Relaxed point defects in Ag2CuAsO4 (P1)

Each is one defect in a periodic cell, named by the atoms that it adds and removes. Nearby atoms may have rearranged, and its site needn't be the most stable one. Unless it was free, the lattice is the bulk crystal's, which may come from another functional.

Pt in place of one Ag atom (Ag15As8Cu8O32Pt, charge -1), loosely relaxed in r2SCAN:
64
Lattice="-0.7887 -10.0851 0.082 5.8938 0.6728 -8.5889 4.4969 4.4225 8.504" pbc="T T T"
Ag 5.508 -4.412 -8.456
As 5.406 -1.757 -6.552
As 5.024 -6.851 -6.486
O 4.613 -3.118 -5.881
O 4.147 -8.138 -5.792
O 5.689 -5.862 -5.265
O 6.128 -0.813 -5.322
Ag 2.545 -7.03 -4.379
Cu 4.882 0.731 -4.377
Cu 4.521 -4.21 -4.337
Ag 2.825 -2.197 -4.297
Ag 8.095 2.803 -4.294
Ag 7.66 -2.245 -4.208
O 6.636 1.29 -3.229
O 3.515 -5.223 -3.07
O 3.943 -0.376 -3.055
O 6.247 -3.621 -2.974
As 7.394 -4.698 -2.241
As 7.66 0.39 -2.211
As 2.807 0.601 -2.214
As 2.245 -4.518 -2.122
Ag 4.411 -7.183 -2.018
Ag 4.71 -2.336 -1.873
O 6.575 -6.167 -1.847
O 1.391 -5.838 -1.486
O 6.785 -0.903 -1.545
O 1.729 -0.439 -1.35
O 2.805 -8.499 -0.991
O 8.379 1.34 -0.994
O 2.957 -3.556 -0.905
O 7.563 -3.927 -0.601
Cu 7.151 3.025 -0.238
Cu 1.668 -1.906 -0.091
Cu 1.376 -7.055 0.013
Ag 4.677 -5.008 -0.044
Cu 6.685 -2.088 -0.026
Ag 5.024 0.022 0.086
O 8.47 -1.5 1.043
O 8.832 3.561 1.01
O 0.753 -3.136 1.066
O 3.428 -1.372 1.137
O 6.176 1.959 1.058
O 0.407 -8.231 1.183
O 3.15 -6.413 1.182
O 5.612 -3.122 1.203
Ag 6.62 -5.043 2.123
As 4.97 2.708 2.055
As 4.384 -2.362 2.156
Ag 6.968 -0.058 2.272
Ag 1.885 -0.036 2.349
Ag 1.539 -5.121 2.396
O 4.101 1.395 2.7
O 3.496 -3.596 2.912
O 5.766 3.654 3.239
O 5.206 -1.378 3.301
Cu 3.959 0.184 4.177
Cu 3.958 -4.932 4.619
O 2.306 -5.855 4.815
O 5.643 -4.166 5.212
O 3.035 -0.971 5.416
O 5.721 0.851 5.396
Ag 3.847 -2.846 6.476
Ag 4.114 2.146 6.582
Pt 3.559 -5.288 7.642

Pt in place of one Ag atom (Ag15As8Cu8O32Pt, atomic moments summing to 1 μB), loosely relaxed in r2SCAN:
64
Lattice="-0.7887 -10.0851 0.082 5.8938 0.6728 -8.5889 4.4969 4.4225 8.504" pbc="T T T"
As 4.999 -6.78 -6.457
As 5.499 -1.729 -6.491
O 4.137 -8.087 -5.795
O 4.467 -2.913 -5.834
O 6.212 -0.763 -5.286
O 5.654 -5.793 -5.216
Cu 4.507 -4.154 -4.364
Cu 4.843 0.798 -4.383
Ag 8.082 2.847 -4.363
Ag 2.383 -7.205 -4.256
Ag 2.778 -2.124 -4.253
O 6.615 1.36 -3.241
O 3.563 -5.302 -3.138
O 6.308 -3.643 -3.108
O 3.849 -0.26 -3.105
As 7.625 0.41 -2.254
As 2.3 -4.588 -2.212
As 7.33 -4.648 -2.176
As 2.658 0.584 -2.173
Ag 4.33 -7.268 -2.003
Ag 4.724 -2.262 -2.04
O 6.764 -0.927 -1.651
O 6.391 -5.935 -1.569
O 1.416 -5.87 -1.55
O 1.746 -0.649 -1.392
O 3.032 -3.615 -0.994
O 8.278 1.345 -0.987
O 2.671 -8.545 -0.926
O 8.1 -3.784 -0.919
Pt 0.096 -0.599 -0.169
Cu 1.842 -2.266 -0.082
Cu 6.708 -2.042 -0.107
Ag 9.977 0.056 -0.051
Cu 7.097 2.988 -0.148
Cu 1.332 -7.003 -0.021
Ag 4.665 -5.016 0.033
Ag 5.016 0.037 -0.019
O 9.018 3.692 0.974
O 3.138 -6.44 1.141
O 5.777 -3.144 1.148
O 3.528 -1.457 1.059
O 8.464 -1.427 1.054
O 6.161 1.911 1.112
O 0.427 -8.087 1.241
O 0.799 -3.305 1.221
As 4.924 2.681 2.05
As 4.535 -2.378 2.08
Ag 1.902 -0.023 2.105
Ag 6.59 -5.111 2.287
Ag 6.963 -0.043 2.258
Ag 1.541 -5.225 2.436
O 4.022 1.403 2.714
O 3.638 -3.645 2.761
O 4.886 -6.423 3.317
O 5.262 -1.375 3.259
Cu 3.581 -4.884 4.219
Cu 3.932 0.141 4.152
Ag 1.876 -2.877 4.345
O 5.798 0.782 5.29
O 2.603 -6.057 5.367
O 5.332 -4.173 5.413
O 3.021 -0.963 5.418
Ag 4.133 1.907 6.432
Ag 3.733 -2.931 6.714

W in place of one Ag atom (Ag15As8Cu8O32W, charge +1), loosely relaxed in r2SCAN:
64
Lattice="-0.7887 -10.0851 0.082 5.8938 0.6728 -8.5889 4.4969 4.4225 8.504" pbc="T T T"
Ag 5.482 -4.626 -8.449
W 4.88 -8.888 -8.068
As 5.407 -1.784 -6.559
O 4.834 -8.389 -6.207
O 4.325 -2.902 -5.866
As 4.337 -6.49 -5.757
O 5.858 -5.836 -5.292
O 6.232 -0.939 -5.322
Cu 5.001 0.709 -4.632
Ag 2.46 -7.312 -4.31
Cu 4.49 -4.051 -4.332
Ag 8.115 2.887 -4.267
Ag 7.735 -2.225 -4.194
Ag 2.752 -2 -4.247
O 4.008 -0.217 -3.326
O 6.676 1.279 -3.239
O 3.614 -5.218 -3.069
O 6.273 -3.639 -2.959
As 2.651 0.292 -2.27
As 7.241 -4.755 -2.158
As 2.341 -4.502 -2.165
As 7.711 0.442 -2.181
Ag 4.282 -7.327 -2.101
Ag 4.732 -2.036 -2.038
O 6.374 -6.116 -1.678
O 7.051 -1.039 -1.663
O 1.41 -5.706 -1.431
O 2.733 -8.643 -1.153
O 3.144 -3.543 -0.976
O 8.309 1.406 -0.909
O 7.864 -4.046 -0.656
Cu 2.021 -2.174 -0.234
O 0.781 -0.769 -0.215
Cu 6.995 2.967 -0.179
Cu 1.602 -7.239 -0.066
Cu 6.6 -1.878 -0.067
Ag 4.865 0.074 -0.03
O 0.028 -8.209 0.099
Ag 4.68 -4.977 0.127
O 0.603 -3.277 1.021
O 3.046 -6.464 1.073
O 6.111 1.956 1.128
O 9.005 3.876 1.107
O 5.728 -3.03 1.154
O 8.451 -1.476 1.17
O 3.407 -1.39 1.196
As 4.826 2.688 2.017
As 4.466 -2.349 2.129
Ag 6.824 0.022 2.236
Ag 1.49 -5.092 2.321
Ag 6.467 -5.148 2.472
Ag 2.001 -0.097 2.585
O 3.946 1.369 2.617
O 3.63 -3.718 2.691
O 4.689 -6.432 3.335
O 5.201 -1.399 3.344
Cu 3.547 -4.852 4.239
Cu 4.06 0.32 4.207
O 5.543 -4.268 5.191
O 5.87 0.908 5.327
O 3.178 -0.773 5.486
O 2.717 -5.97 5.571
Ag 4.247 -2.643 5.872
Ag 4.211 1.95 6.651

W in place of one Ag atom (Ag15As8Cu8O32W, charge +2, atomic moments summing to 1 μB), loosely relaxed in r2SCAN:
64
Lattice="-0.7887 -10.0851 0.082 5.8938 0.6728 -8.5889 4.4969 4.4225 8.504" pbc="T T T"
Ag 5.461 -4.661 -8.459
W 4.876 -8.846 -8.083
As 5.391 -1.757 -6.561
O 4.87 -8.359 -6.238
As 4.329 -6.466 -5.767
O 4.343 -2.893 -5.849
O 5.835 -5.786 -5.288
O 6.246 -0.916 -5.344
Cu 5.067 0.725 -4.62
Ag 2.461 -7.315 -4.313
Cu 4.498 -4.065 -4.299
Ag 7.313 -7.183 -4.206
Ag 7.722 -2.212 -4.181
O 4.025 -0.209 -3.338
O 6.686 1.302 -3.234
O 3.572 -5.216 -3.037
O 6.273 -3.632 -2.956
As 2.645 0.263 -2.315
As 7.236 -4.754 -2.161
As 7.707 0.444 -2.176
Ag 4.287 -7.337 -2.11
As 2.317 -4.489 -2.12
Ag 4.724 -2.045 -2.05
O 6.376 -6.12 -1.685
O 7.009 -1.016 -1.649
O 1.375 -5.677 -1.363
O 2.709 -8.666 -1.152
O 3.12 -3.515 -0.935
O 8.315 1.41 -0.909
O 7.848 -4.058 -0.64
Cu 6.995 2.963 -0.18
Cu 1.709 -7.336 -0.095
Cu 1.966 -2.245 -0.067
Cu 6.601 -1.89 -0.059
O 0.837 -0.71 -0.147
O -0.008 -8.171 -0.034
Ag 4.898 0.073 -0.042
Ag 4.684 -4.982 0.107
O 0.568 -3.28 1.003
O 3.033 -6.479 1.074
O 6.1 1.95 1.12
O 9.001 3.896 1.088
O 5.733 -3.048 1.166
O 8.443 -1.467 1.161
O 3.435 -1.383 1.175
As 4.832 2.688 2.027
As 4.473 -2.35 2.128
Ag 1.5 -5.081 2.332
Ag 6.821 0.032 2.26
Ag 6.482 -5.135 2.463
Ag 2.041 -0.108 2.603
O 3.595 -3.692 2.694
O 3.946 1.386 2.654
O 4.703 -6.411 3.32
O 5.201 -1.395 3.343
Cu 3.545 -4.844 4.232
Cu 4.071 0.317 4.237
Ag 7.241 2.403 4.25
O 5.547 -4.271 5.174
O 5.848 0.943 5.393
O 3.162 -0.789 5.489
O 2.731 -5.946 5.588
Ag 4.248 -2.646 5.857
Ag 4.159 1.99 6.628

W in place of one Ag atom (Ag15As8Cu8O32W, charge +3), loosely relaxed in r2SCAN:
64
Lattice="-0.7887 -10.0851 0.082 5.8938 0.6728 -8.5889 4.4969 4.4225 8.504" pbc="T T T"
W 5.113 -8.939 -8.276
O 4.502 -8.465 -6.584
As 5.537 -1.781 -6.647
O 4.494 -2.965 -6.028
As 4.195 -6.671 -5.808
O 6.128 -0.776 -5.367
O 5.696 -6.026 -5.264
Cu 4.487 -4.044 -4.369
Ag 7.717 -2.217 -4.313
Ag 7.823 2.651 -4.257
Ag 2.351 -7.286 -4.19
Cu 4.884 -0.304 -4.023
O 3.537 -5.114 -3.054
O 6.337 -3.671 -3.11
O 6.292 1.071 -3.001
O 3.54 -0.626 -2.729
As 7.324 -4.785 -2.322
As 7.587 0.354 -2.154
Ag 4.285 -7.132 -2.088
As 2.244 -4.405 -2.142
As 2.558 0.548 -1.988
Ag 4.868 -2.37 -1.764
O 6.42 -6.031 -1.638
O 7.182 -1.211 -1.617
O 1.336 -5.666 -1.438
O 1.352 -0.398 -1.052
O 2.735 -8.572 -0.908
O 8.209 -4.04 -0.936
O 2.954 -3.405 -0.943
O 8.259 1.35 -0.942
Cu 7.063 3.02 -0.159
Ag 4.718 -4.817 0.039
Cu 6.711 -1.974 0.013
Cu 1.843 -1.946 0.033
Ag 5.092 0.086 -0.01
Cu 1.606 -6.973 0.128
Ag 9.896 -0.136 0.076
O 0.203 -8.176 0.216
O 9.403 3.728 0.638
O 3.167 -6.276 1.07
O 3.586 -1.327 1.132
O 6.134 2.006 1.109
O 0.952 -3.235 1.189
O 8.375 -1.39 1.241
O 5.829 -3.065 1.296
As 4.892 2.807 2.01
As 4.535 -2.306 2.17
Ag 6.822 0.091 2.332
Ag 1.358 -5.276 2.381
Ag 2.015 -0.149 2.399
Ag 6.778 -5.171 2.48
O 3.928 1.577 2.662
O 3.584 -3.567 2.779
O 4.873 -6.275 3.243
O 5.202 -1.321 3.399
Cu 3.532 -4.889 4.143
Ag 7.221 2.332 4.09
Cu 3.959 0.393 4.152
O 2.676 -6.132 5.326
O 2.94 -0.726 5.298
O 5.767 0.974 5.331
O 5.398 -4.246 5.427
Ag 4.106 -2.501 5.894
Ag 4.044 1.922 6.541

V in place of one Ag atom (Ag15As8Cu8O32V, charge +4), loosely relaxed in r2SCAN:
64
Lattice="-0.7887 -10.0851 0.082 5.8938 0.6728 -8.5889 4.4969 4.4225 8.504" pbc="T T T"
Ag 5.493 -4.427 -8.524
As 5.606 -1.678 -6.49
As 4.855 -6.852 -6.438
O 4.496 -2.844 -5.961
O 3.983 -8.087 -5.681
O 5.78 -5.884 -5.398
O 6.212 -0.724 -5.219
Cu 4.521 -4.123 -4.438
Cu 4.813 0.709 -4.273
Ag 8.016 2.728 -4.345
O 3.552 -5.21 -3.147
O 6.437 -3.619 -3.067
O 3.702 -0.407 -3.055
O 6.538 1.366 -3.142
As 7.378 -4.768 -2.272
As 2.292 -4.512 -2.182
As 7.61 0.471 -2.16
As 2.596 0.573 -2.196
Ag 4.279 -7.167 -2.053
Ag 4.799 -2.291 -1.988
O 6.398 -5.882 -1.481
O 6.789 -0.886 -1.541
O 1.433 -5.762 -1.401
O 1.502 -0.429 -1.123
O 2.617 -8.541 -0.985
O 8.475 -4.073 -1.005
O 3.018 -3.458 -1.028
O 8.32 1.453 -0.946
Cu 6.989 2.99 -0.156
Cu 1.837 -2.053 -0.136
Cu 6.647 -1.966 -0.021
Ag 4.933 0.059 -0.011
V -0.657 -9.953 0.073
Cu 1.358 -7.219 0.058
Ag 4.506 -4.991 0.084
O 9.533 4.034 0.886
O 0.059 -8.525 0.978
O 8.446 -1.497 0.976
O 3.002 -6.528 1.107
O 5.76 -3.157 1.141
O 0.864 -3.146 1.112
O 3.523 -1.42 1.091
O 6.097 1.896 1.066
As 4.85 2.648 2.012
As 4.523 -2.389 2.089
Ag 6.564 -5.196 2.235
Ag 1.533 -5.102 2.291
Ag 6.908 -0.038 2.254
Ag 2.084 -0.204 2.485
O 3.599 -3.657 2.744
O 3.981 1.375 2.721
O 4.842 -6.411 3.219
O 5.247 -1.401 3.284
Cu 3.576 -4.969 4.149
Ag 7.225 2.242 4.108
Cu 4.04 0.181 4.239
Ag 1.949 -2.856 4.34
Ag 6.798 -2.763 4.344
O 2.624 -6.212 5.3
O 5.776 0.851 5.312
O 5.212 -4.285 5.38
O 2.987 -0.873 5.46
Ag 3.938 -2.695 6.42
Ag 4.124 1.915 6.513

V in place of one Ag atom (Ag15As8Cu8O32V, charge +2), loosely relaxed in r2SCAN:
64
Lattice="-0.7887 -10.0851 0.082 5.8938 0.6728 -8.5889 4.4969 4.4225 8.504" pbc="T T T"
As 5.04 -6.693 -6.596
As 5.532 -1.745 -6.49
O 4.42 -8.281 -6.15
O 4.465 -2.899 -5.857
O 5.877 -5.905 -5.371
O 6.304 -0.801 -5.293
Cu 4.952 0.85 -4.555
Cu 4.488 -4.108 -4.382
Ag 2.488 -7.171 -4.287
Ag 7.752 -2.238 -4.193
Ag 8.184 2.878 -4.217
O 4.038 -0.193 -3.313
O 6.702 1.379 -3.231
O 3.613 -5.269 -3.148
O 6.361 -3.614 -2.931
As 2.599 0.243 -2.342
As 2.373 -4.493 -2.226
As 7.699 0.481 -2.181
As 7.294 -4.743 -2.108
Ag 4.749 -2.081 -2.141
Ag 4.24 -7.396 -2.033
O 6.334 -6.017 -1.558
O 6.859 -0.868 -1.586
O 1.428 -5.702 -1.507
O 2.55 -8.659 -1.168
O 3.115 -3.5 -1.031
O 8.37 1.461 -0.95
O 8.046 -4.045 -0.661
Cu 2.024 -2.042 -0.261
Cu 1.41 -7.21 -0.245
O 0.798 -0.647 -0.244
Cu 6.604 -1.898 -0.058
Ag 4.856 0.097 -0.121
Cu 6.974 2.944 -0.148
Ag -0.335 -5.079 0.008
Ag 4.585 -5.013 0.134
V 9.271 -4.681 0.499
O 0.077 -8.224 0.737
O 2.99 -6.557 1.041
O 0.732 -3.185 1.05
O 5.772 -3.096 1.142
O 3.494 -1.411 1.12
O 8.398 -1.329 1.099
O 6.088 1.87 1.112
O 9.109 3.905 1.148
As 4.791 2.617 1.984
As 4.499 -2.391 2.087
Ag 1.601 -5.049 2.258
Ag 6.858 -0.018 2.367
Ag 6.407 -5.101 2.521
Ag 2.052 -0.103 2.526
O 3.621 -3.722 2.679
O 3.911 1.323 2.651
O 4.674 -6.497 3.291
O 5.213 -1.444 3.324
Cu 3.555 -4.917 4.222
Cu 4.079 0.233 4.239
Ag 7.277 2.423 4.166
O 5.501 -4.349 5.094
O 5.88 0.885 5.261
O 3.107 -0.862 5.488
O 2.697 -6.037 5.558
Ag 4.28 -2.694 5.829
Ag 4.27 1.984 6.584

V in place of one Ag atom (Ag15As8Cu8O32V), loosely relaxed in r2SCAN:
64
Lattice="-0.7887 -10.0851 0.082 5.8938 0.6728 -8.5889 4.4969 4.4225 8.504" pbc="T T T"
As 5.374 -1.791 -6.541
O 5.017 -8.341 -6.397
As 5.431 -6.46 -6.343
O 4.388 -2.977 -5.799
O 6.243 -0.927 -5.345
Cu 5.112 0.827 -4.818
O 5.041 -6.229 -4.669
Ag 2.755 -7.119 -4.477
Cu 4.455 -4.207 -4.303
Ag 7.294 -7.077 -4.165
Ag 7.723 -2.235 -4.198
O 4.086 -0.203 -3.578
O 6.721 1.289 -3.304
O 6.256 -3.643 -2.976
O 3.436 -5.203 -2.945
As 2.728 0.288 -2.533
As 7.684 0.422 -2.213
Ag 4.349 -7.294 -2.14
As 7.24 -4.699 -2.101
Ag 4.691 -2.041 -2.133
As 2.224 -4.43 -2.037
O 6.375 -6.062 -1.598
O 6.924 -0.991 -1.641
O 3.628 1.334 -1.397
O 1.293 -5.602 -1.244
O 3.097 -3.46 -0.906
O 8.251 1.417 -0.949
O 7.861 -3.957 -0.665
Cu 1.737 -7.414 -0.312
O 0.72 -0.712 -0.265
O -0.002 -8.166 -0.174
Cu 1.963 -2.08 -0.147
Ag 4.928 0.028 -0.073
Cu 7.021 2.982 -0.087
Cu 6.68 -1.941 -0.037
Ag 9.836 -0.078 0.005
Ag 4.625 -4.992 0.121
V 9.455 -4.357 0.27
O 3.011 -6.542 1.064
O 0.624 -3.301 1.09
O 6.068 1.868 1.141
O 8.906 3.742 1.089
O 5.754 -3.059 1.185
O 3.483 -1.367 1.186
O 8.512 -1.468 1.306
As 4.828 2.667 2.032
As 4.495 -2.356 2.144
Ag 1.498 -5.141 2.279
Ag 6.911 -0.105 2.28
Ag 6.538 -5.052 2.431
Ag 2.045 -0.119 2.583
O 3.593 -3.699 2.675
O 3.894 1.446 2.753
O 4.739 -6.407 3.285
O 5.213 -1.426 3.381
Cu 3.556 -4.86 4.222
Ag 7.234 2.307 4.206
Cu 4.052 0.3 4.272
O 5.703 -4.19 4.962
O 5.763 0.982 5.444
O 3.155 -0.857 5.506
O 2.681 -5.941 5.564
Ag 4.341 -2.699 5.837
Ag 4.139 2.072 6.75

V in place of one Ag atom (Ag15As8Cu8O32V, charge +1, atomic moments summing to 1 μB), loosely relaxed in r2SCAN:
64
Lattice="-0.7887 -10.0851 0.082 5.8938 0.6728 -8.5889 4.4969 4.4225 8.504" pbc="T T T"
As 5.502 -1.949 -6.294
As 5.238 -6.94 -6.155
O 4.295 -8.385 -5.782
O 4.757 -3.388 -5.781
O 6.079 -0.967 -5.039
Ag 7.16 -6.942 -4.422
Cu 4.757 0.742 -4.332
Cu 4.383 -4.161 -4.122
O 6.34 -3.653 -3.266
O 6.633 1.509 -3.295
O 3.855 -0.311 -3.056
O 3.554 -5.19 -2.788
As 7.669 0.546 -2.361
As 7.311 -4.597 -2.236
Ag 4.941 -2.163 -2.162
As 2.567 0.422 -2.17
Ag 4.268 -7.353 -2.006
As 2.09 -4.767 -1.99
O 1.283 -6.224 -1.702
O 6.839 -0.754 -1.626
O 6.284 -5.736 -1.465
O 1.726 -0.882 -1.503
O 8.394 1.528 -1.153
O 8.061 -3.585 -1.068
O 2.492 -8.65 -0.903
O 2.586 -4.125 -0.444
Ag 4.929 -4.378 -0.181
Cu 7.108 3.072 -0.152
Cu 1.258 -7.349 -0.063
Cu 6.827 -1.974 -0.033
Ag 5.083 0.032 -0.031
Cu 1.829 -1.819 0.154
Ag 9.326 -5.039 0.327
Ag 9.057 0.023 0.253
O 3.433 -6.213 0.962
O 0.759 -5.852 1.12
O 3.616 -1.218 1.133
O 6.168 1.925 1.06
O 8.957 3.286 1.143
O 0.321 -8.456 1.163
V 2.061 -4.827 1.345
O 5.799 -2.89 1.299
O 1.015 -3.125 1.357
O 8.496 -1.717 1.413
As 5.037 2.824 1.991
Ag 6.693 -4.953 2.102
As 4.41 -2.297 2.288
Ag 1.928 -0.155 2.424
Ag 6.996 -0.047 2.384
O 3.96 1.761 2.746
O 2.45 -4.772 2.995
O 5.107 -6.331 3.226
O 5.301 -1.177 3.324
Cu 4.043 0.362 4.09
Ag 2.143 -2.799 4.227
Ag 6.875 -2.769 4.163
Cu 3.838 -4.947 4.261
Ag 7.098 2.19 4.408
O 3.009 -0.823 5.244
O 5.291 -4.309 5.382
O 2.579 -6.163 5.467
O 5.693 0.794 5.645
Ag 3.666 -2.799 6.618
Ag 4.215 2.251 6.848

V in place of one Ag atom (Ag15As8Cu8O32V, charge +3, atomic moments summing to 0.8 μB), loosely relaxed in r2SCAN:
64
Lattice="-0.7887 -10.0851 0.082 5.8938 0.6728 -8.5889 4.4969 4.4225 8.504" pbc="T T T"
Ag 5.49 -4.401 -8.507
As 4.904 -6.856 -6.456
As 5.579 -1.689 -6.516
O 4.482 -2.855 -5.944
O 4.003 -8.083 -5.698
O 5.796 -5.894 -5.375
O 6.213 -0.742 -5.247
Cu 4.501 -4.137 -4.447
Cu 4.788 0.706 -4.288
Ag 8.037 2.759 -4.298
Ag 2.336 -7.208 -4.189
O 3.545 -5.243 -3.174
O 6.549 1.362 -3.155
O 6.428 -3.601 -3.116
O 3.697 -0.396 -3.042
As 7.382 -4.689 -2.236
As 2.302 -4.537 -2.192
As 2.565 0.542 -2.157
As 7.619 0.46 -2.18
Ag 4.265 -7.203 -2.023
Ag 4.793 -2.302 -2.027
O 6.42 -5.864 -1.501
O 6.793 -0.882 -1.535
O 1.437 -5.79 -1.432
O 1.5 -0.479 -1.185
O 2.602 -8.566 -0.958
O 8.325 -3.87 -1.008
O 3.047 -3.502 -1.04
O 8.333 1.447 -0.974
Cu 7.022 2.998 -0.167
Cu 1.864 -2.077 -0.094
Cu 1.335 -7.177 0.028
Ag 4.541 -5.01 0.043
Cu 6.69 -2.005 -0.024
Ag 4.953 0.038 -0.039
V -0.752 -9.976 0.075
O 9.377 3.873 0.851
O 0.096 -8.435 1.044
O 8.438 -1.457 1.034
O 3.023 -6.51 1.108
O 3.539 -1.42 1.091
O 6.103 1.904 1.059
O 0.877 -3.188 1.157
O 5.761 -3.167 1.154
As 4.86 2.653 2.006
As 4.533 -2.382 2.094
Ag 6.601 -5.219 2.189
Ag 1.525 -5.129 2.303
Ag 6.917 -0.025 2.264
Ag 2.039 -0.141 2.409
O 3.99 1.39 2.731
O 3.596 -3.633 2.778
O 4.846 -6.408 3.228
O 5.251 -1.398 3.295
Ag 7.236 2.255 4.139
Cu 3.646 -4.972 4.163
Cu 4.031 0.168 4.224
Ag 1.931 -2.87 4.318
O 2.636 -6.148 5.335
O 5.772 0.83 5.318
O 5.261 -4.239 5.388
O 2.983 -0.902 5.434
Ag 3.872 -2.739 6.521
Ag 4.169 1.968 6.547

Fe in place of one Ag atom (Ag15As8Cu8FeO32, charge +1, atomic moments summing to 3.9 μB), loosely relaxed in r2SCAN:
64
Lattice="-0.7887 -10.0851 0.082 5.8938 0.6728 -8.5889 4.4969 4.4225 8.504" pbc="T T T"
Ag 5.502 -4.386 -8.518
Fe 5.912 0.67 -8.533
As 4.951 -6.847 -6.488
As 5.525 -1.7 -6.515
O 4.488 -2.906 -5.921
O 4.056 -8.086 -5.733
O 5.783 -5.876 -5.355
O 6.181 -0.751 -5.256
Cu 4.539 -4.17 -4.421
Cu 4.799 0.729 -4.306
Ag 8.09 2.809 -4.319
Ag 2.344 -7.228 -4.213
O 3.546 -5.273 -3.167
O 6.589 1.37 -3.193
O 6.368 -3.623 -3.104
O 3.725 -0.368 -3.055
As 7.359 -4.652 -2.177
As 2.298 -4.558 -2.202
As 7.65 0.466 -2.21
As 2.574 0.541 -2.145
Ag 4.278 -7.245 -2.015
Ag 4.766 -2.29 -1.998
O 6.803 -0.86 -1.568
O 6.393 -5.896 -1.545
O 1.422 -5.821 -1.482
O 1.541 -0.492 -1.214
O 3.023 -3.54 -1.026
O 8.364 1.448 -1.004
O 2.628 -8.571 -0.945
O 8.199 -3.838 -0.912
Cu 7.053 3.005 -0.169
Cu 1.796 -2.061 -0.084
Cu 6.691 -2.014 -0.069
Cu 1.305 -7.128 -0.011
Ag 4.584 -5.003 0.019
Ag 4.99 0.043 -0.039
O 9.214 3.79 0.898
O 0.161 -8.371 1.03
O 3.074 -6.5 1.093
O 5.759 -3.158 1.135
O 3.525 -1.426 1.084
O 8.445 -1.437 1.055
O 6.149 1.913 1.078
O 0.849 -3.187 1.168
As 4.898 2.672 2.011
As 4.529 -2.385 2.079
Ag 6.594 -5.188 2.208
Ag 1.558 -5.143 2.326
Ag 6.935 -0.041 2.271
Ag 2 -0.103 2.355
O 4.018 1.397 2.705
O 3.612 -3.645 2.755
O 4.864 -6.409 3.257
O 5.262 -1.399 3.271
Cu 3.578 -4.919 4.197
Cu 3.999 0.172 4.193
Ag 7.259 2.247 4.169
Ag 1.906 -2.851 4.323
O 5.776 0.809 5.305
O 2.627 -6.099 5.393
O 5.286 -4.219 5.401
O 3.015 -0.919 5.428
Ag 4.203 2.036 6.535
Ag 3.769 -2.836 6.607

Fe in place of one Ag atom (Ag15As8Cu8FeO32, charge +3, atomic moments summing to 3.8 μB), loosely relaxed in r2SCAN:
64
Lattice="-0.7887 -10.0851 0.082 5.8938 0.6728 -8.5889 4.4969 4.4225 8.504" pbc="T T T"
As 5.559 -1.659 -6.509
As 4.925 -6.841 -6.448
O 4.519 -2.861 -5.897
O 4.041 -8.084 -5.701
O 5.776 -5.853 -5.35
O 6.219 -0.733 -5.233
Cu 4.547 -4.165 -4.404
Cu 4.823 0.714 -4.294
Ag 8.063 2.771 -4.332
O 6.591 1.374 -3.194
O 3.54 -5.255 -3.14
O 6.42 -3.619 -3.107
O 3.723 -0.375 -3.067
As 7.38 -4.702 -2.211
As 2.285 -4.54 -2.185
As 2.575 0.535 -2.168
As 7.632 0.458 -2.197
Ag 4.261 -7.244 -2.046
Ag 4.774 -2.293 -2.004
O 6.379 -5.882 -1.526
O 6.77 -0.85 -1.531
O 1.392 -5.78 -1.432
O 1.505 -0.49 -1.219
O 2.601 -8.571 -0.956
O 8.318 -3.923 -0.972
O 2.998 -3.499 -1.012
O 8.345 1.454 -0.994
Cu 7.039 2.971 -0.179
Cu 1.798 -2.049 -0.112
Cu 1.331 -7.162 0.007
Ag 4.563 -5.011 0.006
Cu 6.683 -2.006 -0.03
Ag 4.965 0.042 -0.045
Ag 9.979 0.016 -0.031
Fe -0.702 -9.965 0.132
O 9.323 3.903 0.901
O 8.454 -1.458 1.034
O 0.142 -8.409 1.056
O 3.058 -6.5 1.098
O 0.855 -3.161 1.147
O 5.742 -3.168 1.15
O 3.514 -1.418 1.092
O 6.128 1.905 1.092
As 4.878 2.666 2.018
As 4.519 -2.378 2.087
Ag 6.611 -5.216 2.168
Ag 1.524 -5.137 2.253
Ag 6.944 -0.04 2.254
Ag 2.024 -0.132 2.396
O 3.987 1.414 2.75
O 3.583 -3.618 2.799
O 4.852 -6.395 3.251
O 5.253 -1.391 3.279
Ag 7.255 2.233 4.141
Cu 3.637 -4.974 4.163
Cu 4.039 0.136 4.212
Ag 1.903 -2.901 4.3
Ag 6.828 -2.808 4.282
O 2.633 -6.145 5.339
O 5.775 0.832 5.31
O 5.264 -4.227 5.398
O 3 -0.932 5.444
Ag 4.161 1.991 6.512
Ag 3.782 -2.814 6.569
